Relaxed structures from a DFT study of SiI3CH2CHCH2 adsorbed on Co/Si-terminated CoSi(100)

They can include metastable forms and reference structures, such as a clean host or a free molecule. Learned potentials proposed many of the starting structures, and made any amorphous part.

A slab (C3Co48H5I3Si49), relaxed in rev-vdW-DF2 with the first 48 atoms held:
108
Lattice="12.4992 0 0 -3.1248 9.3744 0 0 0 27.5" pbc="T T F"
Co 0 2.219 6
Co 6.25 2.219 6
Co 3.125 5.344 6
Co 9.374 5.344 6
Co 0 8.469 6
Co 6.25 8.469 6
Si 0.983 0 6.055
Si 7.232 0 6.055
Si 4.107 3.125 6.055
Si 10.357 3.125 6.055
Si 0.983 6.25 6.055
Si 7.232 6.25 6.055
Si 4.687 0.58 6.874
Si 10.937 0.58 6.874
Co 2.468 1.562 6.929
Co 8.718 1.562 6.929
Si 1.562 3.704 6.874
Si 7.812 3.704 6.874
Co -0.657 4.687 6.929
Co 5.593 4.687 6.929
Si -1.562 6.829 6.874
Si 4.687 6.829 6.874
Co 2.468 7.812 6.929
Co 8.718 7.812 6.929
Co 4.687 2.468 8.21
Co 10.937 2.468 8.21
Co 1.562 5.593 8.21
Co 7.812 5.593 8.21
Co -1.562 8.718 8.21
Co 4.687 8.718 8.21
Si 0.58 1.562 8.264
Si 6.829 1.562 8.264
Si 3.704 4.687 8.264
Si 9.954 4.687 8.264
Si 0.58 7.812 8.264
Si 6.829 7.812 8.264
Co 5.344 0 9.138
Co 11.594 0 9.138
Si 3.125 0.983 9.084
Si 9.374 0.983 9.084
Co 2.219 3.125 9.138
Co 8.469 3.125 9.138
Si 0 4.107 9.084
Si 6.25 4.107 9.084
Co -0.906 6.25 9.138
Co 5.344 6.25 9.138
Si 3.125 7.232 9.084
Si 9.374 7.232 9.084
Co 0.015 2.22 10.43
Co 6.264 2.212 10.426
Co 3.144 5.334 10.422
Co 9.38 5.349 10.43
Co 0.019 8.465 10.425
Co 6.261 8.466 10.432
Si 4.116 3.122 10.489
Si 10.357 3.126 10.479
Si 0.989 6.253 10.475
Si 7.23 6.256 10.502
Si -2.134 9.372 10.484
Si 4.109 9.368 10.494
Si 4.706 0.559 11.3
Si 10.942 0.574 11.319
Co 2.482 1.546 11.331
Co 8.729 1.542 11.305
Si 1.598 3.69 11.297
Si 7.81 3.698 11.304
Co -0.662 4.694 11.323
Co 5.614 4.66 11.315
Si -1.544 6.815 11.31
Si 4.693 6.814 11.307
Co 2.489 7.777 11.309
Co 8.716 7.823 11.338
Co 4.727 2.474 12.606
Co 10.97 2.485 12.599
Co 1.597 5.599 12.578
Co 7.853 5.623 12.634
Co -1.516 8.687 12.598
Co 4.727 8.734 12.62
Si 0.598 1.496 12.787
Si 3.715 4.646 12.842
Si 9.956 4.654 12.796
Si 0.6 7.736 12.842
Si 6.846 1.54 12.852
Si 6.845 7.801 12.87
Si 3.227 0.884 13.441
Co 8.451 3.075 13.42
Si 0.097 4.024 13.371
Co 5.318 6.189 13.415
Si 9.442 7.186 13.438
Co 2.201 9.298 13.41
Si 9.434 0.959 13.451
Co 2.194 3.011 13.501
Si 6.333 4.064 13.482
Si 3.21 7.172 13.473
Co -0.937 6.097 13.621
Co 8.474 9.314 13.551
H 10.684 3.488 15.411
C -0.519 5.277 15.556
C -1.261 6.493 15.583
H 0.559 5.387 15.715
H -0.743 7.434 15.794
H 10.209 6.456 15.961
I 11.903 0.308 16.113
I 2.436 3.107 16.068
C -1.14 3.998 16.127
Si 0.057 2.675 16.78
H 10.75 4.242 17.017
I 0.057 2.661 19.249

A slab (C3Co48H5I3Si49), relaxed in rev-vdW-DF2 with the first 48 atoms held:
108
Lattice="12.4992 0 0 -3.1248 9.3744 0 0 0 27.5" pbc="T T F"
Co 0 2.219 6
Co 6.25 2.219 6
Co 3.125 5.344 6
Co 9.374 5.344 6
Co 0 8.469 6
Co 6.25 8.469 6
Si 0.983 0 6.055
Si 7.232 0 6.055
Si 4.107 3.125 6.055
Si 10.357 3.125 6.055
Si 0.983 6.25 6.055
Si 7.232 6.25 6.055
Si 4.687 0.58 6.874
Si 10.937 0.58 6.874
Co 2.468 1.562 6.929
Co 8.718 1.562 6.929
Si 1.562 3.704 6.874
Si 7.812 3.704 6.874
Co -0.657 4.687 6.929
Co 5.593 4.687 6.929
Si -1.562 6.829 6.874
Si 4.687 6.829 6.874
Co 2.468 7.812 6.929
Co 8.718 7.812 6.929
Co 4.687 2.468 8.21
Co 10.937 2.468 8.21
Co 1.562 5.593 8.21
Co 7.812 5.593 8.21
Co -1.562 8.718 8.21
Co 4.687 8.718 8.21
Si 0.58 1.562 8.264
Si 6.829 1.562 8.264
Si 3.704 4.687 8.264
Si 9.954 4.687 8.264
Si 0.58 7.812 8.264
Si 6.829 7.812 8.264
Co 5.344 0 9.138
Co 11.594 0 9.138
Si 3.125 0.983 9.084
Si 9.374 0.983 9.084
Co 2.219 3.125 9.138
Co 8.469 3.125 9.138
Si 0 4.107 9.084
Si 6.25 4.107 9.084
Co -0.906 6.25 9.138
Co 5.344 6.25 9.138
Si 3.125 7.232 9.084
Si 9.374 7.232 9.084
Co 0.019 2.231 10.427
Co 6.263 2.219 10.43
Co 3.138 5.338 10.426
Co 9.399 5.335 10.414
Co 0.015 8.461 10.429
Co 6.256 8.473 10.429
Si 0.988 0.002 10.48
Si 7.231 0.001 10.495
Si 4.109 3.123 10.496
Si 10.366 3.133 10.494
Si 0.986 6.25 10.495
Si 7.236 6.244 10.469
Si 4.692 0.559 11.308
Si 10.95 0.573 11.29
Co 2.485 1.53 11.315
Co 8.725 1.558 11.345
Si 1.581 3.692 11.304
Si 7.842 3.692 11.299
Co 5.599 4.688 11.321
Si -1.538 6.812 11.32
Si 4.693 6.816 11.327
Co 2.482 7.78 11.314
Co 8.726 7.787 11.268
Co -0.654 4.696 11.362
Co 4.725 2.478 12.617
Co 10.986 2.474 12.603
Co 1.61 5.602 12.613
Co 7.87 5.598 12.578
Co -1.538 8.717 12.592
Co 4.715 8.723 12.613
Si 6.845 1.512 12.836
Si 6.846 7.778 12.787
Si 0.611 1.526 12.86
Si 9.976 4.637 12.856
Si 3.731 4.671 12.864
Si 0.577 7.76 12.871
Co 2.22 3.06 13.408
Si 6.334 4.026 13.387
Si 9.425 7.185 13.37
Co 2.191 9.304 13.423
Co 8.454 9.303 13.395
Si 3.211 0.917 13.474
Si 9.482 0.896 13.452
Co 8.453 3.04 13.511
Si 0.11 4.026 13.464
Co 5.388 6.144 13.524
Si 3.204 7.193 13.479
Co -0.935 6.136 13.63
C -0.337 6.695 15.517
C -1.502 5.918 15.689
H 0.646 6.249 15.684
H -0.387 7.776 15.684
H 9.406 7.448 15.797
H -1.367 4.856 15.92
I 5.948 6.373 16.041
I 8.556 3.062 16.076
C 9.769 6.548 16.334
Si 8.248 5.475 16.745
H 10.059 6.905 17.342
I 8.022 5.407 19.21

A slab (C3Co48H5I3Si49), relaxed in rev-vdW-DF2 with the first 48 atoms held:
108
Lattice="12.4992 0 0 -3.1248 9.3744 0 0 0 27.5" pbc="T T F"
Co 0 2.219 6
Co 6.25 2.219 6
Co 3.125 5.344 6
Co 9.374 5.344 6
Co 0 8.469 6
Co 6.25 8.469 6
Si 0.983 0 6.055
Si 7.232 0 6.055
Si 4.107 3.125 6.055
Si 10.357 3.125 6.055
Si 0.983 6.25 6.055
Si 7.232 6.25 6.055
Si 4.687 0.58 6.874
Si 10.937 0.58 6.874
Co 2.468 1.562 6.929
Co 8.718 1.562 6.929
Si 1.562 3.704 6.874
Si 7.812 3.704 6.874
Co -0.657 4.687 6.929
Co 5.593 4.687 6.929
Si -1.562 6.829 6.874
Si 4.687 6.829 6.874
Co 2.468 7.812 6.929
Co 8.718 7.812 6.929
Co 4.687 2.468 8.21
Co 10.937 2.468 8.21
Co 1.562 5.593 8.21
Co 7.812 5.593 8.21
Co -1.562 8.718 8.21
Co 4.687 8.718 8.21
Si 0.58 1.562 8.264
Si 6.829 1.562 8.264
Si 3.704 4.687 8.264
Si 9.954 4.687 8.264
Si 0.58 7.812 8.264
Si 6.829 7.812 8.264
Co 5.344 0 9.138
Co 11.594 0 9.138
Si 3.125 0.983 9.084
Si 9.374 0.983 9.084
Co 2.219 3.125 9.138
Co 8.469 3.125 9.138
Si 0 4.107 9.084
Si 6.25 4.107 9.084
Co -0.906 6.25 9.138
Co 5.344 6.25 9.138
Si 3.125 7.232 9.084
Si 9.374 7.232 9.084
Co 0.02 2.219 10.426
Co 6.263 2.209 10.425
Co 3.147 5.336 10.421
Co 9.382 5.358 10.434
Co 0.015 8.466 10.428
Co 6.262 8.466 10.427
Si 0.988 0.001 10.495
Si 4.117 3.119 10.488
Si 10.357 3.126 10.468
Si 0.992 6.256 10.473
Si 7.231 6.262 10.506
Si 4.108 9.365 10.494
Si 4.702 0.558 11.302
Si 10.946 0.57 11.32
Co 2.48 1.546 11.337
Co 8.724 1.54 11.3
Si 1.607 3.688 11.291
Si 7.809 3.699 11.302
Co -0.658 4.685 11.302
Co 5.614 4.66 11.311
Si -1.537 6.818 11.32
Si 4.697 6.815 11.305
Co 2.488 7.778 11.311
Co 8.71 7.837 11.364
Co 4.731 2.474 12.605
Co 10.959 2.471 12.57
Co 1.606 5.598 12.572
Co 7.852 5.621 12.633
Co -1.517 8.701 12.613
Co 4.733 8.728 12.621
Si 0.595 1.492 12.832
Si 6.848 1.538 12.849
Si 9.956 4.648 12.793
Si 3.723 4.651 12.839
Si 0.6 7.738 12.868
Si 6.859 7.801 12.899
Si 0.108 4.003 13.326
Si 3.231 0.892 13.449
Si 9.422 0.951 13.437
Co 8.451 3.07 13.416
Co 5.325 6.191 13.411
Si 9.456 7.178 13.443
Co 2.206 9.3 13.409
Co 2.206 3.021 13.497
Si 6.335 4.065 13.477
Co -0.914 6.094 13.535
Si 3.213 7.17 13.47
Co 8.475 9.322 13.646
H 11.036 2.599 15.113
H 0.703 0.688 15.606
C 12.109 0.738 15.559
C 8.293 8.89 15.691
C 11.481 2.059 15.973
H 8.843 7.988 15.972
H 7.246 8.889 16.009
I 2.476 3.213 16.065
I -0.782 5.712 16.136
H 10.65 1.897 16.686
Si 0.071 3.373 16.797
I 0.01 3.288 19.262

A slab (C3Co48H5I3Si49), relaxed in rev-vdW-DF2 with the first 48 atoms held:
108
Lattice="12.4992 0 0 -3.1248 9.3744 0 0 0 27.5" pbc="T T F"
Co 0 2.219 6
Co 6.25 2.219 6
Co 3.125 5.344 6
Co 9.374 5.344 6
Co 0 8.469 6
Co 6.25 8.469 6
Si 0.983 0 6.055
Si 7.232 0 6.055
Si 4.107 3.125 6.055
Si 10.357 3.125 6.055
Si 0.983 6.25 6.055
Si 7.232 6.25 6.055
Si 4.687 0.58 6.874
Si 10.937 0.58 6.874
Co 2.468 1.562 6.929
Co 8.718 1.562 6.929
Si 1.562 3.704 6.874
Si 7.812 3.704 6.874
Co -0.657 4.687 6.929
Co 5.593 4.687 6.929
Si -1.562 6.829 6.874
Si 4.687 6.829 6.874
Co 2.468 7.812 6.929
Co 8.718 7.812 6.929
Co 4.687 2.468 8.21
Co 10.937 2.468 8.21
Co 1.562 5.593 8.21
Co 7.812 5.593 8.21
Co -1.562 8.718 8.21
Co 4.687 8.718 8.21
Si 0.58 1.562 8.264
Si 6.829 1.562 8.264
Si 3.704 4.687 8.264
Si 9.954 4.687 8.264
Si 0.58 7.812 8.264
Si 6.829 7.812 8.264
Co 5.344 0 9.138
Co 11.594 0 9.138
Si 3.125 0.983 9.084
Si 9.374 0.983 9.084
Co 2.219 3.125 9.138
Co 8.469 3.125 9.138
Si 0 4.107 9.084
Si 6.25 4.107 9.084
Co -0.906 6.25 9.138
Co 5.344 6.25 9.138
Si 3.125 7.232 9.084
Si 9.374 7.232 9.084
Co 0.025 2.216 10.426
Co 6.273 2.239 10.426
Co 3.142 5.338 10.427
Co 9.38 5.337 10.422
Co 0.009 8.481 10.428
Co 6.263 8.455 10.42
Si 0.986 0.004 10.505
Si 7.237 0.003 10.476
Si 4.121 3.135 10.504
Si 10.357 3.117 10.483
Si 7.229 6.227 10.499
Si 0.981 6.251 10.476
Si 4.698 0.586 11.296
Si 10.952 0.552 11.293
Co 8.747 1.531 11.289
Si 1.58 3.696 11.321
Co -0.651 4.663 11.289
Si -1.565 6.82 11.3
Si 4.7 6.82 11.318
Co 2.462 7.803 11.274
Co 8.729 7.766 11.309
Co 2.487 1.569 11.351
Si 7.829 3.669 11.356
Co 5.601 4.675 11.377
Co 4.774 2.487 12.623
Co 11.013 2.472 12.587
Co 1.594 5.621 12.588
Co 7.826 5.569 12.621
Co -1.524 8.728 12.623
Co 4.719 8.751 12.586
Si 6.885 1.564 12.84
Si 3.717 4.65 12.816
Si 9.957 4.646 12.815
Si 6.837 7.753 12.844
Si 0.619 1.526 12.852
Si 0.602 7.799 12.861
Si 9.502 0.88 13.444
Si 0.059 4.079 13.416
Co -0.928 6.185 13.404
Si 3.156 7.224 13.388
Co 2.216 9.338 13.398
Co 8.466 9.292 13.394
Si 3.243 0.94 13.474
Co 8.582 2.942 13.502
Co 2.216 3.056 13.54
Co 5.266 6.21 13.504
Si 9.448 7.158 13.467
Si 6.348 4.082 13.691
C 7.943 2.744 15.374
C 6.749 3.663 15.559
H 7.721 1.713 15.69
H 5.15 2.231 15.936
H 8.849 3.095 15.903
H 7.098 4.632 15.955
I 2.098 3.554 16.1
I 4.984 6.573 16.082
C 5.663 3.067 16.449
Si 4.346 4.292 16.986
H 6.104 2.66 17.379
I 4.132 4.53 19.432
